Relaxed structures from a DFT study of Ag on Si's site in SiO2 (P3221)

They can include metastable forms, forms that only their symmetry keeps from distorting, and reference structures, such as a clean host or a free molecule. Many lattices were held, and may come from another functional. Learned potentials proposed many of the starting structures, and made any amorphous part.

A supercell with the defect (1 Ag, 96 O and 47 Si atoms, net moment 1 μB), relaxed in HSE06:
144
Lattice="-12.2981 4.2602 0 -2.4596 -12.7805 0 7.3788 4.2602 10.8321" pbc="T T T"
Si -3.607 -6.273 0.021
Si -11.022 -2.027 0.013
Si -1.233 -1.998 0.08
O -4.479 -10.248 0.39
O -11.672 -5.923 0.44
O -6.974 -6.003 0.593
O -2.148 -5.98 0.638
O -9.584 -1.751 0.678
O -4.652 -1.778 0.683
O -12.068 2.536 0.699
O -7.081 2.463 0.65
O -7.113 -2.515 1.123
O -9.572 1.77 1.128
O -9.376 -6.756 1.216
O -4.572 -6.76 1.22
O -12.032 -2.574 1.153
O -4.577 1.88 1.167
O -2.22 -2.472 1.268
O -1.634 -10.566 1.39
Si -10.873 -6.473 1.744
Ag -3.36 -11.216 1.806
Si -6.055 -6.546 1.806
Si -1.178 -6.529 1.804
Si -8.542 -2.24 1.805
Si -11.006 2.028 1.805
Si -6.048 2.019 1.807
Si -3.711 -2.338 1.869
O -2.329 0.396 2.221
O -11.502 -7.831 2.344
O -6.611 -7.938 2.391
O -1.792 -7.873 2.443
O -4.215 -3.776 2.395
O -9.018 -3.614 2.488
O 0.8 -3.603 2.482
O -6.505 0.615 2.457
O -10.887 -5.378 2.929
O -8.443 -1.092 2.931
O 1.384 -1.06 2.913
O -6.066 -5.479 3.02
O -1.046 -5.413 2.961
O -6.038 3.133 2.974
O -3.64 -9.757 3.218
O -3.786 -1.371 3.172
Si -9.945 4.331 3.532
Si -7.515 -8.529 3.59
Si -9.966 -4.253 3.623
Si -5.112 -4.331 3.623
Si -0.135 -4.263 3.619
Si -2.877 -0.118 3.648
Si -7.485 0.016 3.596
Si -2.609 -8.546 3.652
O -8.403 1.181 4.223
O 1.402 1.177 4.215
O -3.574 -7.455 4.349
O -8.411 -7.375 4.265
O -6.016 -3.164 4.266
O -10.907 -3.118 4.269
O -1.097 -3.144 4.259
O -3.72 1.027 4.391
O -1.72 -0.63 4.666
O -4.102 3.611 4.722
O -8.997 3.697 4.668
O -1.568 -9.092 4.763
O -9.057 -4.893 4.79
O -4.159 -4.931 4.777
O 0.807 -4.876 4.775
O -6.609 -0.652 4.771
Si -8.511 -6.266 5.429
Si 1.313 -6.258 5.427
Si -6.091 -2.032 5.415
Si -1.186 -1.982 5.373
Si -3.646 2.248 5.443
Si -8.511 2.325 5.355
Si 1.345 2.279 5.396
Si -3.643 -6.292 5.467
O 0.266 -1.703 6.015
O -2.165 2.451 6.037
O -7.076 2.606 6.028
O -7.072 -5.995 6.098
O -2.18 -6.019 6.078
O -9.542 -1.758 6.099
O -4.649 -1.761 6.077
O 2.799 2.468 6.055
O -2.181 -2.474 6.545
O 2.741 -2.419 6.487
O 0.313 1.782 6.532
O 0.293 -6.759 6.569
O -7.093 -2.539 6.577
O -7.05 5.988 6.584
O -4.637 -6.747 6.657
O -4.632 1.883 6.665
Si -1.155 -6.512 7.223
Si -8.531 -2.272 7.248
Si -3.622 -2.24 7.221
Si 1.29 -2.218 7.154
Si -1.14 1.996 7.195
Si 3.79 1.963 7.221
Si -6.123 2.092 7.222
Si -6.097 -6.481 7.289
O 0.788 -3.614 7.787
O -6.688 0.696 7.78
O -1.664 -7.891 7.874
O 3.226 -7.897 7.912
O -4.139 -3.606 7.896
O -1.626 0.616 7.867
O 3.266 0.583 7.859
O -4.191 4.942 7.955
O 1.357 -1.13 8.344
O -1.08 3.128 8.345
O -1.069 -5.38 8.368
O 3.884 -5.416 8.406
O -6.03 -5.338 8.428
O -3.523 -1.112 8.366
O 3.847 3.075 8.387
O -6.092 3.175 8.416
Si 2.278 -8.542 9.047
Si -0.101 -4.247 8.979
Si -7.497 0.024 9
Si -2.567 0.002 9.028
Si 2.31 -0.019 9.014
Si -0.149 4.257 9.016
Si -5.062 -4.22 9.069
Si -5.131 4.277 9.088
O 1.284 -7.444 9.679
O 3.849 -3.159 9.721
O -1.022 -3.121 9.668
O -3.504 1.14 9.671
O 1.393 1.14 9.652
O -1.093 5.387 9.668
O -5.966 -3.081 9.775
O -6.076 5.384 9.777
O 0.874 -4.889 10.094
O -6.404 -0.523 10.053
O -4.1 -4.878 10.183
O 3.22 -0.66 10.179
O -1.626 -0.629 10.178
O -4.193 3.611 10.218
O 0.781 3.629 10.175
O 5.662 3.637 10.229
Si 1.335 -6.27 10.791
Si -1.067 -1.994 10.822
Si -5.832 -1.825 10.795
Si 1.293 2.247 10.82
Si -1.154 6.511 10.824

A supercell with the defect (1 Ag, 96 O and 47 Si atoms, net moment 3 μB), relaxed in HSE06:
144
Lattice="-12.2981 4.2602 0 -2.4596 -12.7805 0 7.3788 4.2602 10.8321" pbc="T T T"
Si -8.459 -6.277 0.032
Ag -13.422 -6.244 0.019
Si -10.999 -2.037 0.002
Si -1.171 -2.01 0.009
O -4.575 -10.306 0.639
O -6.985 -6.009 0.619
O -2.163 -6.013 0.602
O -11.577 -5.799 0.579
O -12.013 2.482 0.649
O -7.091 2.524 0.632
O -9.553 -1.767 0.657
O -4.637 -1.779 0.655
O -7.09 -2.512 1.147
O -4.613 1.808 1.141
O -4.573 -6.76 1.183
O -12.006 -2.521 1.161
O -2.181 -2.49 1.177
O -9.543 1.76 1.155
O -9.357 -6.795 1.282
O -2.209 -11.313 1.46
Si -6.035 -6.529 1.818
Si -1.175 -6.536 1.772
Si -8.534 -2.255 1.808
Si -3.645 -2.292 1.821
Si -10.999 1.995 1.802
Si -6.074 2.023 1.782
Si -3.697 -10.819 1.893
Si -10.837 -6.497 1.857
O -6.571 -7.912 2.445
O -1.683 -7.926 2.413
O -11.572 -7.839 2.357
O -6.578 0.634 2.423
O -4.138 -3.688 2.461
O -9.037 -3.636 2.466
O -11.504 0.612 2.452
O -1.887 0.638 2.515
O -1.095 -5.414 2.937
O 1.372 -1.132 2.947
O -6.012 3.135 2.95
O -3.608 -9.64 2.99
O -6.003 -5.427 2.997
O -3.633 -1.209 3.021
O -8.442 -1.129 2.961
O -10.807 -5.466 3.097
Si -7.519 -8.524 3.602
Si -2.614 -8.521 3.588
Si -5.073 -4.28 3.639
Si -0.154 -4.282 3.594
Si -7.496 0.011 3.596
Si -9.998 4.295 3.553
Si -9.908 -4.257 3.671
Si -2.739 -0.051 3.688
O -8.452 -7.379 4.247
O -3.507 -7.337 4.204
O -1.079 -3.134 4.245
O -10.858 -3.131 4.311
O -6.004 -3.129 4.271
O -8.427 1.15 4.251
O 1.372 1.142 4.256
O -3.681 1.056 4.373
O -6.547 -0.614 4.742
O -9.015 3.676 4.673
O -1.684 -9.143 4.752
O -4.162 -4.893 4.825
O 0.775 -4.903 4.759
O -8.933 -4.843 4.813
O -1.731 -0.653 4.791
O -4.134 3.612 4.759
Si -8.499 -6.271 5.42
Si -3.606 -6.285 5.416
Si 1.317 -6.252 5.444
Si -6.064 -1.993 5.418
Si -1.158 -2.023 5.412
Si -8.522 2.311 5.367
Si 1.293 2.262 5.412
Si -3.661 2.244 5.465
O 0.292 -1.736 6.048
O -7.077 2.596 6.023
O -7.037 -6.098 6.062
O -2.169 -6.019 6.088
O -4.611 -1.787 6.085
O -9.555 -1.695 6.131
O -2.189 2.454 6.081
O 2.745 2.504 6.065
O -4.597 -6.916 6.526
O 2.76 -2.428 6.527
O 0.297 -6.769 6.58
O -2.139 -2.55 6.576
O -7.095 -2.45 6.57
O 0.283 1.765 6.567
O -7.08 6.034 6.557
O -4.656 1.82 6.658
Si -6.04 -6.667 7.189
Si -1.149 -6.516 7.236
Si -3.591 -2.308 7.225
Si 1.313 -2.216 7.203
Si -6.142 2.05 7.218
Si -1.164 1.987 7.239
Si 3.767 2.012 7.212
Si -8.528 -2.23 7.26
O -4.078 -3.718 7.838
O -6.732 0.654 7.764
O -4.169 4.762 7.834
O -1.666 -7.893 7.888
O -9.041 -3.627 7.872
O 0.806 -3.603 7.851
O -1.651 0.603 7.905
O 3.265 0.632 7.876
O -5.9 -5.581 8.362
O -1.048 -5.388 8.386
O -3.505 -1.194 8.392
O 1.382 -1.105 8.371
O -6.106 3.111 8.433
O -1.087 3.128 8.383
O 3.84 3.135 8.366
O 3.846 -5.409 8.468
Si 2.321 -8.518 9.024
Si -5.061 -4.349 8.95
Si -0.104 -4.248 9.018
Si 2.301 0.042 9.029
Si -7.631 0.127 8.997
Si -5.104 4.22 9.038
Si -0.161 4.274 9.035
Si -2.586 -0.046 9.055
O -6.202 -3.264 9.355
O 3.702 -2.965 9.56
O 1.351 1.199 9.626
O 1.382 -7.383 9.674
O -1.047 -3.138 9.705
O -3.529 1.096 9.685
O -6.001 5.392 9.68
O -1.096 5.434 9.654
O 0.864 -4.866 10.153
O -4.178 -4.845 10.211
O -1.647 -0.655 10.22
O 3.194 -0.533 10.25
O -4.154 3.595 10.179
O 5.698 3.627 10.187
O 0.758 3.67 10.218
O -6.706 -0.187 10.303
Si 1.338 -6.252 10.821
Si 3.737 -1.94 10.82
Si 1.287 2.275 10.828
Si -1.172 6.542 10.828
